Relaxed surfaces of CaGd2BeO5 (Pna21)

Miller indices refer to the conventional cell with roughly a = 9.4 Å, b = 6.4 Å, c = 7.1 Å. A slab's termination, or an adsorbate's site, needn't be the most stable one. Unless it was free, the lattice is the bulk crystal's, which may come from another functional.

A (010) slab with OH added as an adsorbate (8 Be, 8 Ca, 16 Gd, 1 H and 41 O atoms, net moment 1 μB), relaxed in r2SCAN with the first 36 atoms held:
74
Lattice="7.0246 0 0 0 9.2813 0 0 0 27.4005" pbc="T T F"
Be 5.127 1.197 6.198
O 3.581 5.542 6.494
O 6.758 5.686 6.525
O 5.161 9.071 6.472
O 1.705 2.508 6.919
O 5.06 2.454 6.875
Gd 1.663 4.667 7.051
Ca 3.471 7.601 7.127
Gd 6.786 7.661 7.283
O 1.642 9.026 7.384
Gd 5.141 4.646 7.773
Ca 0.015 1.713 8.184
Gd 3.146 1.662 8.226
O 1.678 6.683 8.62
O 5.134 6.869 8.714
Be 1.674 8.34 8.849
O 0.208 3.992 8.894
O 3.037 4.019 8.902
O 0.23 8.683 9.513
Be 1.619 3.705 9.626
O 3.037 8.762 9.56
O 5.174 1.887 9.764
O 1.608 2.071 9.994
Gd 3.204 6.135 10.32
Ca 0.007 6.2 10.313
Gd 5.158 8.987 10.359
O 5.133 4.709 10.709
O 1.596 4.519 11.011
Gd 6.646 3.024 11.23
Ca 3.488 2.978 11.394
Gd 1.641 0.178 11.465
O 1.696 7.198 11.827
O 5.151 7.184 11.788
O 6.51 0.607 12.046
O 3.763 0.603 12.095
Be 5.148 5.563 12.072
Be 5.152 0.921 12.829
O 3.757 5.245 12.791
O 6.505 5.244 12.858
O 1.669 2.539 13.049
O 5.143 2.54 13.124
Gd 1.641 4.811 13.415
Ca 3.488 7.613 13.499
Gd 6.651 7.671 13.633
O 1.599 9.165 13.941
O 5.134 0.051 14.175
Gd 3.214 1.506 14.575
Ca 7 1.557 14.648
Gd 5.146 4.337 14.575
O 1.626 6.713 14.911
O 5.148 6.56 15.06
O 2.997 4.027 15.233
Be 1.634 8.328 15.321
O 0.217 4.034 15.391
Be 1.657 3.722 16.01
O 0.235 8.628 16.096
O 3.022 8.659 16.1
O 5.113 2.157 16.167
O 1.656 2.069 16.354
Ca 0.006 6.352 16.64
Gd 3.326 6.272 16.659
Gd 5.134 0.041 17.263
O 1.695 4.499 17.447
O 4.889 4.684 17.509
Ca 3.443 2.987 17.666
Gd 6.738 3.22 17.674
Gd 1.621 0.167 17.876
O 1.707 7.148 17.998
O 5.098 7.149 18.021
O 6.759 1.202 18.424
O 3.525 0.965 18.48
Be 5.361 5.754 18.54
O 6.49 5.065 19.321
H 0.153 5.546 19.78

A (010) slab with OH added as an adsorbate (8 Be, 8 Ca, 16 Gd, 1 H and 41 O atoms, net moment 1 μB), relaxed in r2SCAN with the first 36 atoms held:
74
Lattice="7.0246 0 0 0 9.2813 0 0 0 27.4005" pbc="T T F"
Be 5.127 1.197 6.198
O 3.581 5.542 6.494
O 6.758 5.686 6.525
O 5.161 9.071 6.472
O 1.705 2.508 6.919
O 5.06 2.454 6.875
Gd 1.663 4.667 7.051
Ca 3.471 7.601 7.127
Gd 6.786 7.661 7.283
O 1.642 9.026 7.384
Gd 5.141 4.646 7.773
Ca 0.015 1.713 8.184
Gd 3.146 1.662 8.226
O 1.678 6.683 8.62
O 5.134 6.869 8.714
Be 1.674 8.34 8.849
O 0.208 3.992 8.894
O 3.037 4.019 8.902
O 0.23 8.683 9.513
Be 1.619 3.705 9.626
O 3.037 8.762 9.56
O 5.174 1.887 9.764
O 1.608 2.071 9.994
Gd 3.204 6.135 10.32
Ca 0.007 6.2 10.313
Gd 5.158 8.987 10.359
O 5.133 4.709 10.709
O 1.596 4.519 11.011
Gd 6.646 3.024 11.23
Ca 3.488 2.978 11.394
Gd 1.641 0.178 11.465
O 1.696 7.198 11.827
O 5.151 7.184 11.788
O 6.51 0.607 12.046
O 3.763 0.603 12.095
Be 5.148 5.563 12.072
Be 5.144 0.918 12.827
O 3.762 5.24 12.795
O 6.509 5.258 12.858
O 1.706 2.538 13.058
O 5.157 2.541 13.121
Gd 1.644 4.8 13.424
Ca 3.483 7.627 13.486
Gd 6.647 7.65 13.641
O 1.563 9.161 13.956
O 5.15 0.043 14.172
Ca 0.009 1.576 14.543
Gd 5.162 4.342 14.571
Gd 3.248 1.498 14.654
O 1.61 6.718 14.912
O 5.105 6.56 15.07
O 0.266 3.983 15.306
O 3.037 4.093 15.296
Be 1.614 8.333 15.333
Be 1.703 3.714 16.031
O 5.147 2.139 16.149
O 3.022 8.691 16.081
O 0.239 8.58 16.162
O 1.665 2.059 16.345
Gd 3.195 6.31 16.597
Ca 6.863 6.291 16.729
Gd 5.117 0.036 17.319
Gd 6.765 3.064 17.497
O 1.625 4.49 17.453
O 5.24 4.71 17.547
Gd 1.671 0.213 17.889
O 1.511 7.223 17.933
Ca 3.477 3.206 18.017
O 4.875 7.153 18.059
O 3.555 1.064 18.507
O 6.759 1.135 18.451
Be 4.841 5.747 18.648
O 3.963 5.005 19.651
H 3.44 5.478 20.299

A (010) slab with OH added as an adsorbate (8 Be, 8 Ca, 16 Gd, 1 H and 41 O atoms, net moment 1 μB), relaxed in r2SCAN with the first 36 atoms held:
74
Lattice="7.0246 0 0 0 9.2813 0 0 0 27.4005" pbc="T T F"
Be 5.127 1.197 6.198
O 3.581 5.542 6.494
O 6.758 5.686 6.525
O 5.161 9.071 6.472
O 1.705 2.508 6.919
O 5.06 2.454 6.875
Gd 1.663 4.667 7.051
Ca 3.471 7.601 7.127
Gd 6.786 7.661 7.283
O 1.642 9.026 7.384
Gd 5.141 4.646 7.773
Ca 0.015 1.713 8.184
Gd 3.146 1.662 8.226
O 1.678 6.683 8.62
O 5.134 6.869 8.714
Be 1.674 8.34 8.849
O 0.208 3.992 8.894
O 3.037 4.019 8.902
O 0.23 8.683 9.513
Be 1.619 3.705 9.626
O 3.037 8.762 9.56
O 5.174 1.887 9.764
O 1.608 2.071 9.994
Gd 3.204 6.135 10.32
Ca 0.007 6.2 10.313
Gd 5.158 8.987 10.359
O 5.133 4.709 10.709
O 1.596 4.519 11.011
Gd 6.646 3.024 11.23
Ca 3.488 2.978 11.394
Gd 1.641 0.178 11.465
O 1.696 7.198 11.827
O 5.151 7.184 11.788
O 6.51 0.607 12.046
O 3.763 0.603 12.095
Be 5.148 5.563 12.072
Be 5.144 0.918 12.827
O 3.761 5.241 12.795
O 6.509 5.259 12.857
O 1.707 2.539 13.059
O 5.156 2.542 13.12
Gd 1.644 4.802 13.423
Ca 3.483 7.627 13.486
Gd 6.646 7.649 13.641
O 1.56 9.162 13.954
O 5.151 0.042 14.172
Ca 0.008 1.579 14.542
Gd 5.159 4.345 14.57
Gd 3.248 1.499 14.654
O 1.609 6.719 14.912
O 5.104 6.561 15.073
O 0.261 3.983 15.303
O 3.035 4.099 15.298
Be 1.616 8.334 15.328
Be 1.698 3.717 16.029
O 5.139 2.142 16.148
O 3.02 8.694 16.077
O 0.24 8.583 16.161
O 1.663 2.064 16.342
Gd 3.189 6.312 16.598
Ca 6.86 6.296 16.739
Gd 5.106 0.04 17.325
O 1.616 4.494 17.449
Gd 6.761 3.065 17.493
O 5.239 4.711 17.558
Gd 1.66 0.21 17.882
O 1.497 7.25 17.939
Ca 3.467 3.208 18.014
O 4.875 7.157 18.055
O 6.752 1.136 18.448
O 3.545 1.063 18.507
Be 4.83 5.754 18.649
O 3.915 5.026 19.63
H 3.374 5.51 20.253

A (010) slab (8 Be, 8 Ca, 16 Gd and 40 O atoms), relaxed in r2SCAN with the first 36 atoms held:
72
Lattice="7.0246 0 0 0 9.2813 0 0 0 27.4005" pbc="T T F"
Be 5.127 1.197 6.198
O 3.581 5.542 6.494
O 6.758 5.686 6.525
O 5.161 9.071 6.472
O 1.705 2.508 6.919
O 5.06 2.454 6.875
Gd 1.663 4.667 7.051
Ca 3.471 7.601 7.127
Gd 6.786 7.661 7.283
O 1.642 9.026 7.384
Gd 5.141 4.646 7.773
Ca 0.015 1.713 8.184
Gd 3.146 1.662 8.226
O 1.678 6.683 8.62
O 5.134 6.869 8.714
Be 1.674 8.34 8.849
O 0.208 3.992 8.894
O 3.037 4.019 8.902
O 0.23 8.683 9.513
Be 1.619 3.705 9.626
O 3.037 8.762 9.56
O 5.174 1.887 9.764
O 1.608 2.071 9.994
Gd 3.204 6.135 10.32
Ca 0.007 6.2 10.313
Gd 5.158 8.987 10.359
O 5.133 4.709 10.709
O 1.596 4.519 11.011
Gd 6.646 3.024 11.23
Ca 3.488 2.978 11.394
Gd 1.641 0.178 11.465
O 1.696 7.198 11.827
O 5.151 7.184 11.788
O 6.51 0.607 12.046
O 3.763 0.603 12.095
Be 5.148 5.563 12.072
Be 5.148 0.921 12.828
O 3.764 5.244 12.806
O 6.511 5.249 12.854
O 5.152 2.543 13.113
O 1.697 2.558 13.075
Gd 1.641 4.817 13.436
Ca 3.488 7.619 13.506
Gd 6.646 7.666 13.67
O 1.595 9.16 13.89
O 5.133 0.068 14.191
Gd 5.16 4.346 14.541
Gd 3.204 1.493 14.58
Ca 0.007 1.56 14.589
O 1.61 6.712 14.906
O 5.175 6.527 15.139
O 3.038 4.12 15.342
Be 1.62 8.346 15.275
O 0.232 4.04 15.385
O 0.208 8.632 16.007
O 3.037 8.66 15.998
Be 1.674 3.699 16.051
O 5.136 2.227 16.187
O 1.678 2.041 16.281
Gd 3.147 6.301 16.674
Ca 0.016 6.355 16.719
Gd 5.141 0.004 17.128
O 1.642 4.384 17.516
Gd 6.787 3.021 17.618
Gd 1.662 0.026 17.85
Ca 3.472 2.958 17.77
O 1.707 7.148 17.983
O 5.061 7.095 18.028
O 3.582 0.899 18.407
O 6.757 1.044 18.375
O 5.159 4.432 18.425
Be 5.126 5.838 18.703

A (010) slab (8 Be, 8 Ca, 16 Gd and 40 O atoms), relaxed in HSE06+D4 with the first 36 atoms held:
72
Lattice="7.0246 0 0 0 9.2813 0 0 0 27.4005" pbc="T T F"
Be 5.127 1.197 6.198
O 3.581 5.542 6.494
O 6.758 5.686 6.525
O 5.161 9.071 6.472
O 1.705 2.508 6.919
O 5.06 2.454 6.875
Gd 1.663 4.667 7.051
Ca 3.471 7.601 7.127
Gd 6.786 7.661 7.283
O 1.642 9.026 7.384
Gd 5.141 4.646 7.773
Ca 0.015 1.713 8.184
Gd 3.146 1.662 8.226
O 1.678 6.683 8.62
O 5.134 6.869 8.714
Be 1.674 8.34 8.849
O 0.208 3.992 8.894
O 3.037 4.019 8.902
O 0.23 8.683 9.513
Be 1.619 3.705 9.626
O 3.037 8.762 9.56
O 5.174 1.887 9.764
O 1.608 2.071 9.994
Gd 3.204 6.135 10.32
Ca 0.007 6.2 10.313
Gd 5.158 8.987 10.359
O 5.133 4.709 10.709
O 1.596 4.519 11.011
Gd 6.646 3.024 11.23
Ca 3.488 2.978 11.394
Gd 1.641 0.178 11.465
O 1.696 7.198 11.827
O 5.151 7.184 11.788
O 6.51 0.607 12.046
O 3.763 0.603 12.095
Be 5.148 5.563 12.072
Be 5.149 0.922 12.818
O 3.763 5.245 12.791
O 6.509 5.246 12.841
O 5.153 2.543 13.089
O 1.697 2.56 13.054
Gd 1.641 4.824 13.41
Ca 3.489 7.618 13.484
Gd 6.639 7.668 13.651
O 1.595 9.162 13.853
O 5.134 0.073 14.175
Gd 3.199 1.488 14.537
Ca 0.013 1.56 14.545
Gd 5.159 4.343 14.514
O 1.607 6.714 14.863
O 5.173 6.523 15.101
Be 1.619 8.341 15.225
O 3.038 4.136 15.306
O 0.233 4.048 15.351
O 0.208 8.625 15.947
O 3.033 8.654 15.939
Be 1.679 3.702 16.006
O 5.137 2.238 16.131
O 1.679 2.045 16.218
Gd 3.141 6.307 16.618
Ca 0.016 6.362 16.667
Gd 5.143 0.01 17.058
O 1.647 4.369 17.473
Gd 6.793 3.023 17.552
Ca 3.475 2.96 17.711
Gd 1.662 0.026 17.779
O 1.699 7.152 17.916
O 5.055 7.095 17.964
O 3.577 0.902 18.324
O 6.761 1.04 18.291
O 5.169 4.437 18.352
Be 5.131 5.839 18.628

A (010) slab with OH added as an adsorbate (8 Be, 8 Ca, 16 Gd, 1 H and 41 O atoms, net moment 1 μB), relaxed in HSE06+D4 with the first 36 atoms held:
74
Lattice="7.0246 0 0 0 9.2813 0 0 0 27.4005" pbc="T T F"
Be 5.127 1.197 6.198
O 3.581 5.542 6.494
O 6.758 5.686 6.525
O 5.161 9.071 6.472
O 1.705 2.508 6.919
O 5.06 2.454 6.875
Gd 1.663 4.667 7.051
Ca 3.471 7.601 7.127
Gd 6.786 7.661 7.283
O 1.642 9.026 7.384
Gd 5.141 4.646 7.773
Ca 0.015 1.713 8.184
Gd 3.146 1.662 8.226
O 1.678 6.683 8.62
O 5.134 6.869 8.714
Be 1.674 8.34 8.849
O 0.208 3.992 8.894
O 3.037 4.019 8.902
O 0.23 8.683 9.513
Be 1.619 3.705 9.626
O 3.037 8.762 9.56
O 5.174 1.887 9.764
O 1.608 2.071 9.994
Gd 3.204 6.135 10.32
Ca 0.007 6.2 10.313
Gd 5.158 8.987 10.359
O 5.133 4.709 10.709
O 1.596 4.519 11.011
Gd 6.646 3.024 11.23
Ca 3.488 2.978 11.394
Gd 1.641 0.178 11.465
O 1.696 7.198 11.827
O 5.151 7.184 11.788
O 6.51 0.607 12.046
O 3.763 0.603 12.095
Be 5.148 5.563 12.072
Be 5.152 0.919 12.818
O 3.757 5.247 12.775
O 6.505 5.243 12.843
O 1.672 2.542 13.028
O 5.143 2.54 13.097
Gd 1.64 4.816 13.39
Ca 3.488 7.613 13.475
Gd 6.641 7.678 13.614
O 1.606 9.163 13.909
O 5.128 0.052 14.158
Gd 3.208 1.508 14.522
Gd 5.152 4.329 14.539
Ca 7.004 1.554 14.61
O 1.621 6.712 14.879
O 5.144 6.554 15.023
O 3.003 4.034 15.189
O 0.22 4.038 15.343
Be 1.629 8.321 15.28
Be 1.66 3.726 15.965
O 0.234 8.625 16.047
O 5.116 2.171 16.106
O 3.005 8.628 16.076
O 1.66 2.07 16.284
Gd 3.334 6.262 16.59
Ca 0.004 6.363 16.582
Gd 5.127 0.056 17.204
O 1.697 4.501 17.381
O 4.905 4.699 17.434
Ca 3.451 3.007 17.586
Gd 6.744 3.238 17.603
Gd 1.615 0.227 17.795
O 1.725 7.188 17.963
O 5.102 7.156 17.957
O 6.751 1.223 18.347
O 3.524 0.997 18.399
Be 5.359 5.766 18.469
O 6.46 5.064 19.271
H 0.083 5.521 19.804
